Relaxed structures: Y4As3Te

One point defect at a time was put into Y4As3Te: As vacancy (site 1 of 2); As vacancy (site 2 of 2). The perfect cell has 48 atoms. Its lattice was held, and the atoms relaxed.

Y4As3Te (P63/mmc), relaxed in r2SCAN+SOC:
{"group": "P6_3/mmc", "cell": {"a": 4.164, "c": 27.537}, "sites": [["As", "2a", 0, 0, 0], ["As", "4f", "1/3", "2/3", 0.6209], ["Te", "2c", "1/3", "2/3", 0.25], ["Y", "4e", 0, 0, 0.1752], ["Y", "4f", "1/3", "2/3", 0.0584]]}

A neutral As vacancy (site 1 of 2) in Y4As3Te (P63/mmc), 48-atom cell, relaxed in r2SCAN:
{"group": "P-31m", "cell": {"a": 7.213, "c": 27.539}, "sites": [["As", "1b", 0, 0, 0.5], ["As", "2c", "1/3", "2/3", 0], ["As", "2d", "1/3", "2/3", 0.5], ["As", "6k", 0, 0.3323, 0.8804], ["As", "6k", 0, 0.3334, 0.6212], ["Te", "6k", 0, 0.3333, 0.2495], ["Y", "2e", 0, 0, 0.1748], ["Y", "2e", 0, 0, 0.3245], ["Y", "4h", "1/3", "2/3", 0.1755], ["Y", "4h", "1/3", "2/3", 0.3244], ["Y", "6k", 0, 0.3333, 0.4415], ["Y", "6k", 0, 0.3418, 0.0597]]}

A neutral As vacancy (site 1 of 2) in Y4As3Te (P63/mmc), 48-atom cell, relaxed in PBEsol:
{"group": "P-31m", "cell": {"a": 7.124, "c": 27.156}, "sites": [["As", "1b", 0, 0, 0.5], ["As", "2c", "1/3", "2/3", 0], ["As", "2d", "1/3", "2/3", 0.5], ["As", "6k", 0, 0.3327, 0.8806], ["As", "6k", 0, 0.3334, 0.6208], ["Te", "6k", 0, 0.3333, 0.2496], ["Y", "2e", 0, 0, 0.1751], ["Y", "2e", 0, 0, 0.3244], ["Y", "4h", "1/3", "2/3", 0.1758], ["Y", "4h", "1/3", "2/3", 0.3243], ["Y", "6k", 0, 0.3333, 0.4414], ["Y", "6k", 0, 0.3407, 0.0596]]}

A neutral As vacancy (site 1 of 2) in Y4As3Te (P63/mmc), 48-atom cell, relaxed in r2SCAN+SOC:
{"group": "P-31m", "cell": {"a": 7.212, "c": 27.537}, "sites": [["As", "1b", 0, 0, 0.5], ["As", "2c", "1/3", "2/3", 0], ["As", "2d", "1/3", "2/3", 0.5], ["As", "6k", 0, 0.3323, 0.8804], ["As", "6k", 0, 0.3334, 0.6212], ["Te", "6k", 0, 0.3333, 0.2495], ["Y", "2e", 0, 0, 0.1748], ["Y", "2e", 0, 0, 0.3245], ["Y", "4h", "1/3", "2/3", 0.1755], ["Y", "4h", "1/3", "2/3", 0.3244], ["Y", "6k", 0, 0.3333, 0.4415], ["Y", "6k", 0, 0.3418, 0.0597]]}

A neutral As vacancy (site 2 of 2) in Y4As3Te (P63/mmc), 48-atom cell, relaxed in r2SCAN:
{"group": "P31m", "cell": {"a": 7.213, "c": 27.539}, "sites": [["As", "1a", 0, 0, 0.1214], ["As", "2b", "1/3", "2/3", 0.1216], ["As", "2b", "1/3", "2/3", 0.379], ["As", "3c", 0, 0.3311, 0.4988], ["As", "3c", 0, 0.3333, 0.0003], ["As", "3c", 0, 0.6665, 0.6202], ["As", "3c", 0, 0.6666, 0.8791], ["Te", "1a", 0, 0, 0.7497], ["Te", "2b", "1/3", "2/3", 0.7497], ["Te", "3c", 0, 0.6677, 0.2512], ["Y", "1a", 0, 0, 0.5581], ["Y", "1a", 0, 0, 0.9417], ["Y", "2b", "1/3", "2/3", 0.5586], ["Y", "2b", "1/3", "2/3", 0.9417], ["Y", "3c", 0, 0.3332, 0.675], ["Y", "3c", 0, 0.3332, 0.1758], ["Y", "3c", 0, 0.3333, 0.8247], ["Y", "3c", 0, 0.3366, 0.3239], ["Y", "3c", 0, 0.6567, 0.4415], ["Y", "3c", 0, 0.6667, 0.0588]]}

A neutral As vacancy (site 2 of 2) in Y4As3Te (P63/mmc), 48-atom cell, relaxed in PBEsol:
{"group": "P31m", "cell": {"a": 7.124, "c": 27.156}, "sites": [["As", "1a", 0, 0, 0.121], ["As", "2b", "1/3", "2/3", 0.1213], ["As", "2b", "1/3", "2/3", 0.3792], ["As", "3c", 0, 0.3319, 0.4988], ["As", "3c", 0, 0.3333, 0.0003], ["As", "3c", 0, 0.6665, 0.62], ["As", "3c", 0, 0.6666, 0.8795], ["Te", "1a", 0, 0, 0.7497], ["Te", "2b", "1/3", "2/3", 0.7498], ["Te", "3c", 0, 0.6673, 0.2512], ["Y", "1a", 0, 0, 0.5582], ["Y", "1a", 0, 0, 0.9416], ["Y", "2b", "1/3", "2/3", 0.5587], ["Y", "2b", "1/3", "2/3", 0.9417], ["Y", "3c", 0, 0.3331, 0.176], ["Y", "3c", 0, 0.3332, 0.6752], ["Y", "3c", 0, 0.3333, 0.8245], ["Y", "3c", 0, 0.3364, 0.3237], ["Y", "3c", 0, 0.6585, 0.4414], ["Y", "3c", 0, 0.6667, 0.0589]]}

A neutral As vacancy (site 2 of 2) in Y4As3Te (P63/mmc), 48-atom cell, relaxed in r2SCAN+SOC:
{"group": "P31m", "cell": {"a": 7.212, "c": 27.537}, "sites": [["As", "1a", 0, 0, 0.1214], ["As", "2b", "1/3", "2/3", 0.1216], ["As", "2b", "1/3", "2/3", 0.379], ["As", "3c", 0, 0.3311, 0.4988], ["As", "3c", 0, 0.3333, 0.0003], ["As", "3c", 0, 0.6664, 0.6202], ["As", "3c", 0, 0.6666, 0.8792], ["Te", "1a", 0, 0, 0.7497], ["Te", "2b", "1/3", "2/3", 0.7497], ["Te", "3c", 0, 0.6677, 0.2512], ["Y", "1a", 0, 0, 0.5581], ["Y", "1a", 0, 0, 0.9417], ["Y", "2b", "1/3", "2/3", 0.5586], ["Y", "2b", "1/3", "2/3", 0.9417], ["Y", "3c", 0, 0.3332, 0.675], ["Y", "3c", 0, 0.3332, 0.1758], ["Y", "3c", 0, 0.3333, 0.8247], ["Y", "3c", 0, 0.3366, 0.3239], ["Y", "3c", 0, 0.6567, 0.4415], ["Y", "3c", 0, 0.6667, 0.0588]]}
